Relaxed structures from a DFT study of SiC adsorbed on Si-terminated tetragonal WSi2(112)

They can include metastable forms and reference structures, such as a clean host or a free molecule. Learned potentials proposed many of the starting structures, and made any amorphous part.

A slab (CSi61W24), relaxed in rev-vdW-DF2 with the first 48 atoms held:
86
Lattice="12.8777 0 0 -3.2607 9.6582 0 0 0 22.5" pbc="T T F"
Si 3.079 3.092 6
Si 9.518 3.092 6
Si -0.154 6.311 6
Si 6.285 6.311 6
Si 3.051 9.531 6
Si 9.49 9.531 6
Si 5.51 2.3 6.67
Si 11.949 2.3 6.67
Si 2.276 5.519 6.67
Si 8.715 5.519 6.67
Si -0.957 8.739 6.67
Si 5.482 8.739 6.67
W 1.479 1.485 7.322
W 7.918 1.485 7.322
W 4.685 4.705 7.322
W 11.124 4.705 7.322
W 1.451 7.924 7.322
W 7.89 7.924 7.322
Si 3.887 0.671 7.973
Si 10.326 0.671 7.973
Si 0.654 3.89 7.973
Si 7.093 3.89 7.973
Si 3.86 7.109 7.973
Si 10.299 7.109 7.973
Si 3.085 3.098 8.643
Si 9.524 3.098 8.643
Si -0.148 6.317 8.643
Si 6.29 6.317 8.643
Si 3.057 9.537 8.643
Si 9.496 9.537 8.643
W 5.493 2.283 9.294
W 11.932 2.283 9.294
W 2.26 5.503 9.294
W 8.699 5.503 9.294
W -0.973 8.722 9.294
W 5.465 8.722 9.294
Si 1.462 1.468 9.946
Si 7.901 1.468 9.946
Si 4.668 4.688 9.946
Si 11.107 4.688 9.946
Si 1.435 7.907 9.946
Si 7.874 7.907 9.946
Si 3.893 0.676 10.616
Si 10.332 0.676 10.616
Si 0.66 3.896 10.616
Si 7.099 3.896 10.616
Si 3.866 7.115 10.616
Si 10.304 7.115 10.616
W 3.075 3.094 11.283
W 9.525 3.081 11.29
W -0.16 6.308 11.275
W 6.287 6.326 11.319
W 3.044 9.522 11.274
W 9.483 9.531 11.28
Si 5.507 2.287 11.912
Si 11.929 2.296 11.885
Si 2.277 5.508 11.885
Si 8.706 5.519 11.92
Si -0.961 8.742 11.877
Si 5.479 8.734 11.89
Si 1.447 1.46 12.745
Si 7.87 1.478 12.697
Si 4.648 4.675 12.746
Si 11.126 4.692 12.653
Si 1.41 7.915 12.745
Si 7.87 7.927 12.746
W 7.137 3.904 13.108
W 3.911 0.701 13.19
W 10.348 0.716 13.202
W 0.67 3.928 13.196
W 3.875 7.147 13.197
W 10.328 7.149 13.177
Si 3.005 3.089 13.899
Si -0.24 6.301 13.89
Si 9.462 9.505 13.892
Si 2.986 9.575 13.896
Si 9.394 3.058 14.041
Si 6.125 6.306 13.982
Si 12.047 2.292 14.384
Si 2.117 5.807 14.387
Si -0.972 8.868 14.373
Si 5.305 9.035 14.387
Si 5.312 2.601 14.513
Si 8.969 5.428 14.456
C 7.177 5.202 14.992
Si 7.18 3.49 15.813

A slab (CSi61W24), relaxed in rev-vdW-DF2 with the first 48 atoms held:
86
Lattice="12.8777 0 0 -3.2607 9.6582 0 0 0 22.5" pbc="T T F"
Si 3.079 3.092 6
Si 9.518 3.092 6
Si -0.154 6.311 6
Si 6.285 6.311 6
Si 3.051 9.531 6
Si 9.49 9.531 6
Si 5.51 2.3 6.67
Si 11.949 2.3 6.67
Si 2.276 5.519 6.67
Si 8.715 5.519 6.67
Si -0.957 8.739 6.67
Si 5.482 8.739 6.67
W 1.479 1.485 7.322
W 7.918 1.485 7.322
W 4.685 4.705 7.322
W 11.124 4.705 7.322
W 1.451 7.924 7.322
W 7.89 7.924 7.322
Si 3.887 0.671 7.973
Si 10.326 0.671 7.973
Si 0.654 3.89 7.973
Si 7.093 3.89 7.973
Si 3.86 7.109 7.973
Si 10.299 7.109 7.973
Si 3.085 3.098 8.643
Si 9.524 3.098 8.643
Si -0.148 6.317 8.643
Si 6.29 6.317 8.643
Si 3.057 9.537 8.643
Si 9.496 9.537 8.643
W 5.493 2.283 9.294
W 11.932 2.283 9.294
W 2.26 5.503 9.294
W 8.699 5.503 9.294
W -0.973 8.722 9.294
W 5.465 8.722 9.294
Si 1.462 1.468 9.946
Si 7.901 1.468 9.946
Si 4.668 4.688 9.946
Si 11.107 4.688 9.946
Si 1.435 7.907 9.946
Si 7.874 7.907 9.946
Si 3.893 0.676 10.616
Si 10.332 0.676 10.616
Si 0.66 3.896 10.616
Si 7.099 3.896 10.616
Si 3.866 7.115 10.616
Si 10.304 7.115 10.616
W 3.073 3.089 11.276
W 9.52 3.107 11.319
W -0.162 6.311 11.28
W 6.277 6.302 11.274
W 3.048 9.533 11.283
W 9.498 9.52 11.29
Si 5.51 2.288 11.885
Si 11.939 2.299 11.92
Si 2.272 5.523 11.877
Si 8.713 5.514 11.89
Si -0.976 8.735 11.885
Si 5.479 8.726 11.912
Si 1.481 1.472 12.653
Si 7.881 1.457 12.747
Si 4.643 4.696 12.745
Si 11.104 4.707 12.746
Si 1.419 7.899 12.744
Si 7.843 7.917 12.698
W 10.371 0.684 13.107
W 3.903 0.708 13.196
W 0.683 3.93 13.177
W 7.109 3.928 13.197
W 3.883 7.14 13.191
W 10.321 7.154 13.202
Si 2.993 3.082 13.89
Si -0.181 6.285 13.892
Si 6.219 6.355 13.896
Si 2.977 9.528 13.899
Si 9.359 3.089 13.982
Si 9.367 9.496 14.041
Si 5.35 2.589 14.386
Si 2.262 5.648 14.373
Si 8.537 5.817 14.387
Si -0.858 8.731 14.384
Si -0.675 2.208 14.457
Si 5.284 9.04 14.512
C 10.41 1.982 14.992
Si 10.414 0.27 15.813

A slab (CSi61W24), relaxed in rev-vdW-DF2 with the first 48 atoms held:
86
Lattice="12.8777 0 0 -3.2607 9.6582 0 0 0 22.5" pbc="T T F"
Si 3.079 3.092 6
Si 9.518 3.092 6
Si -0.154 6.311 6
Si 6.285 6.311 6
Si 3.051 9.531 6
Si 9.49 9.531 6
Si 5.51 2.3 6.67
Si 11.949 2.3 6.67
Si 2.276 5.519 6.67
Si 8.715 5.519 6.67
Si -0.957 8.739 6.67
Si 5.482 8.739 6.67
W 1.479 1.485 7.322
W 7.918 1.485 7.322
W 4.685 4.705 7.322
W 11.124 4.705 7.322
W 1.451 7.924 7.322
W 7.89 7.924 7.322
Si 3.887 0.671 7.973
Si 10.326 0.671 7.973
Si 0.654 3.89 7.973
Si 7.093 3.89 7.973
Si 3.86 7.109 7.973
Si 10.299 7.109 7.973
Si 3.085 3.098 8.643
Si 9.524 3.098 8.643
Si -0.148 6.317 8.643
Si 6.29 6.317 8.643
Si 3.057 9.537 8.643
Si 9.496 9.537 8.643
W 5.493 2.283 9.294
W 11.932 2.283 9.294
W 2.26 5.503 9.294
W 8.699 5.503 9.294
W -0.973 8.722 9.294
W 5.465 8.722 9.294
Si 1.462 1.468 9.946
Si 7.901 1.468 9.946
Si 4.668 4.688 9.946
Si 11.107 4.688 9.946
Si 1.435 7.907 9.946
Si 7.874 7.907 9.946
Si 3.893 0.676 10.616
Si 10.332 0.676 10.616
Si 0.66 3.896 10.616
Si 7.099 3.896 10.616
Si 3.866 7.115 10.616
Si 10.304 7.115 10.616
W 3.089 3.097 11.294
W 9.523 3.094 11.281
W -0.165 6.306 11.273
W 6.282 6.307 11.302
W 3.053 9.526 11.279
W 9.487 9.536 11.287
Si 5.486 2.299 11.882
Si 11.948 2.307 11.879
Si 2.281 5.503 11.887
Si 8.7 5.52 11.928
Si -0.967 8.727 11.881
Si 5.479 8.741 11.897
Si 1.454 1.461 12.749
Si 7.913 1.471 12.676
Si 4.671 4.693 12.74
Si 11.13 4.69 12.677
Si 1.392 7.895 12.727
Si 7.89 7.938 12.751
W 3.931 0.691 13.201
W 10.34 0.749 13.171
W 0.691 3.931 13.19
W 7.133 3.877 13.154
W 3.878 7.135 13.173
W 10.306 7.131 13.207
Si 3.035 3.023 13.908
Si 9.518 3.099 13.911
Si -0.229 6.303 13.895
Si 6.234 6.582 13.925
Si 3.055 9.412 13.88
Si 9.457 9.533 13.92
Si 5.871 2.006 14.396
Si 12.001 2.352 14.383
Si 2.128 5.79 14.4
Si -0.985 8.861 14.373
Si 5.543 8.87 14.457
Si 8.887 5.402 14.554
C 7.044 5.242 14.908
Si 5.575 4.159 15.372

A slab (CSi61W24), relaxed in rev-vdW-DF2 with the first 48 atoms held:
86
Lattice="12.8777 0 0 -3.2607 9.6582 0 0 0 22.5" pbc="T T F"
Si 3.079 3.092 6
Si 9.518 3.092 6
Si -0.154 6.311 6
Si 6.285 6.311 6
Si 3.051 9.531 6
Si 9.49 9.531 6
Si 5.51 2.3 6.67
Si 11.949 2.3 6.67
Si 2.276 5.519 6.67
Si 8.715 5.519 6.67
Si -0.957 8.739 6.67
Si 5.482 8.739 6.67
W 1.479 1.485 7.322
W 7.918 1.485 7.322
W 4.685 4.705 7.322
W 11.124 4.705 7.322
W 1.451 7.924 7.322
W 7.89 7.924 7.322
Si 3.887 0.671 7.973
Si 10.326 0.671 7.973
Si 0.654 3.89 7.973
Si 7.093 3.89 7.973
Si 3.86 7.109 7.973
Si 10.299 7.109 7.973
Si 3.085 3.098 8.643
Si 9.524 3.098 8.643
Si -0.148 6.317 8.643
Si 6.29 6.317 8.643
Si 3.057 9.537 8.643
Si 9.496 9.537 8.643
W 5.493 2.283 9.294
W 11.932 2.283 9.294
W 2.26 5.503 9.294
W 8.699 5.503 9.294
W -0.973 8.722 9.294
W 5.465 8.722 9.294
Si 1.462 1.468 9.946
Si 7.901 1.468 9.946
Si 4.668 4.688 9.946
Si 11.107 4.688 9.946
Si 1.435 7.907 9.946
Si 7.874 7.907 9.946
Si 3.893 0.676 10.616
Si 10.332 0.676 10.616
Si 0.66 3.896 10.616
Si 7.099 3.896 10.616
Si 3.866 7.115 10.616
Si 10.304 7.115 10.616
W 3.078 3.096 11.289
W 9.51 3.091 11.281
W -0.159 6.304 11.283
W 6.297 6.317 11.298
W 3.051 9.531 11.278
W 9.489 9.526 11.3
Si 5.516 2.29 11.883
Si 11.947 2.284 11.923
Si 2.268 5.509 11.886
Si 8.702 5.519 11.891
Si -0.955 8.738 11.896
Si 5.481 8.716 11.886
Si 1.479 1.488 12.745
Si 7.885 1.489 12.709
Si 4.66 4.691 12.744
Si 11.108 4.684 12.668
Si 1.435 7.889 12.693
Si 7.889 7.915 12.732
W 10.33 0.706 13.147
W 3.926 0.705 13.167
W 0.665 3.909 13.209
W 7.152 3.921 13.207
W 3.887 7.144 13.194
W 10.344 7.11 13.176
Si 3.038 3.091 13.914
Si 9.529 3.058 13.914
Si -0.178 6.275 13.902
Si 6.221 6.292 13.911
Si -3.09 9.452 13.926
Si 2.92 9.518 13.889
Si 5.405 2.524 14.393
Si 8.925 5.438 14.401
Si 2.285 5.616 14.384
Si 5.165 9.136 14.402
Si -0.714 8.649 14.45
Si 11.856 2.449 14.556
C 11.696 0.605 14.9
Si 7.322 8.809 15.359
